Relaxed point defects in LiMg2Al5Te10 (I-4)

Each is one defect in a periodic cell, named by the atoms that it adds and removes. Nearby atoms may have rearranged, and its site needn't be the most stable one. Unless it was free, the lattice is the bulk crystal's, which may come from another functional.

Li in place of one Mg atom (Al40Li9Mg15Te80, charge -1), relaxed in r2SCAN+rVV10:
144
Lattice="0 13.9355 -11.7602 13.9355 0 -11.7602 -13.9355 0 -11.7602" pbc="T T T"
Te 0.723 11.962 -30.984
Mg -4.113 12.545 -29.483
Mg 1.399 9.83 -29.315
Te -6.338 11.752 -27.942
Te -0.807 9.095 -27.776
Te 3.632 10.453 -27.788
Te -1.971 13.206 -27.81
Al -5.552 9.692 -26.453
Al 0.005 6.973 -26.447
Al 2.755 12.538 -26.419
Li 6.953 13.917 -26.434
Te -2.132 6.158 -25.136
Te 2.12 7.784 -25.129
Te 6.22 8.966 -25.088
Te -3.478 10.606 -25.119
Te 0.647 11.76 -25.103
Te -9.15 13.304 -24.982
Te 4.806 13.259 -24.947
Al -1.428 4.144 -23.607
Mg 2.869 5.591 -23.59
Al 6.948 7.004 -23.559
Mg -2.853 8.36 -23.584
Al 1.466 9.817 -23.574
Li 0.003 13.929 -23.517
Mg -8.359 11.078 -23.449
Li 5.57 11.064 -23.449
Al -4.141 12.509 -23.425
Al 9.758 12.479 -23.382
Te 0.639 4.788 -22.057
Te -0.638 9.149 -22.063
Te 2.173 0.656 -21.935
Te -3.335 3.476 -21.922
Te 5.008 6.245 -21.93
Te -5 7.69 -21.928
Te 8.926 7.681 -21.933
Te -10.607 10.458 -21.917
Te 3.355 10.49 -21.931
Te -6.16 11.807 -21.9
Te 7.737 11.775 -21.929
Te -2.172 13.28 -21.93
Te 11.779 13.274 -21.942
Al 1.417 2.724 -20.564
Al -4.247 5.548 -20.586
Li 0.002 6.973 -20.581
Al -9.692 8.382 -20.585
Al 4.228 8.422 -20.638
Al -1.413 11.205 -20.566
Al 12.513 11.213 -20.563
Al 6.989 13.892 -20.631
Te -4.849 0.809 -19.261
Te -9.095 13.127 -19.251
Te 4.853 13.133 -19.266
Te -0.726 1.967 -19.229
Te 3.497 3.637 -19.241
Te -6.317 4.796 -19.22
Te 7.619 4.792 -19.219
Te -7.629 9.142 -19.214
Te 6.3 9.125 -19.226
Te -3.494 10.301 -19.235
Te 10.433 10.288 -19.247
Te 0.729 11.972 -19.235
Te -2.18 6.335 -19.104
Te -11.758 7.601 -19.097
Te 2.186 7.594 -19.108
Al 5.539 11.108 -17.754
Mg 4.109 1.39 -17.697
Al -5.536 2.817 -17.736
Al 8.394 2.82 -17.728
Al -8.396 11.113 -17.707
Mg -4.123 12.539 -17.692
Al 0.005 0 -17.633
Mg -1.391 4.11 -17.569
Al 2.822 5.544 -17.553
Li -6.967 6.969 -17.632
Li 6.969 6.969 -17.641
Mg 1.395 9.82 -17.584
Al -0.003 13.929 -17.64
Al -11.107 5.534 -17.545
Al -2.824 8.396 -17.543
Al 11.116 8.401 -17.548
Te -7.603 2.179 -16.181
Te 6.343 2.169 -16.17
Te -6.33 11.743 -16.162
Te -9.145 6.321 -16.052
Te 4.802 6.307 -16.059
Te -4.792 7.634 -16.058
Te 9.143 7.621 -16.055
Te 1.966 0.718 -16.046
Te -3.639 3.494 -16.035
Te 10.298 3.486 -16.035
Te -13.132 4.844 -16.021
Te 0.808 4.837 -16.021
Te -0.802 9.101 -16.021
Te 3.64 10.45 -16.043
Te -1.969 13.21 -16.045
Li -6.968 -0.001 -14.703
Al -2.722 1.414 -14.714
Al 11.202 1.407 -14.697
Al -8.381 4.248 -14.693
Al 5.545 4.235 -14.689
Al -0.002 6.967 -14.704
Al 2.719 12.517 -14.711
Al -5.585 9.67 -14.638
Te -10.461 3.33 -13.364
Te 3.477 3.335 -13.351
Te -2.129 6.167 -13.373
Te 2.125 7.773 -13.377
Te -3.471 10.614 -13.363
Te -0.657 2.167 -13.339
Te 13.28 2.173 -13.342
Te -6.247 4.989 -13.346
Te 7.689 4.994 -13.35
Te 6.244 8.935 -13.348
Te 0.652 11.763 -13.339
Te -4.788 0.632 -13.222
Te 9.154 0.614 -13.212
Al -1.431 4.144 -11.853
Li -13.933 0.002 -11.759
Mg 2.856 5.572 -11.83
Al 6.968 6.962 -11.759
Mg -2.874 8.37 -11.827
Al 1.424 9.788 -11.848
Al -9.792 1.434 -11.667
Al 4.168 1.388 -11.702
Mg 8.349 2.838 -11.691
Mg -5.577 2.862 -11.693
Te 0.63 4.787 -10.296
Te -0.636 9.146 -10.293
Te 2.177 0.661 -10.188
Te -3.327 3.471 -10.156
Te 4.997 6.242 -10.167
Te -7.772 2.128 -10.14
Te 6.155 2.127 -10.136
Al -6.97 0 -8.814
Al 1.421 2.715 -8.817
Al -4.253 5.553 -8.836
Li -0.002 6.966 -8.816
Te -4.837 0.802 -7.496
Te -0.722 1.97 -7.467
Te 3.49 3.638 -7.485
Te -2.186 6.332 -7.341
Mg 4.115 1.381 -5.963
Mg -1.393 4.11 -5.808
Te 1.97 0.725 -4.291
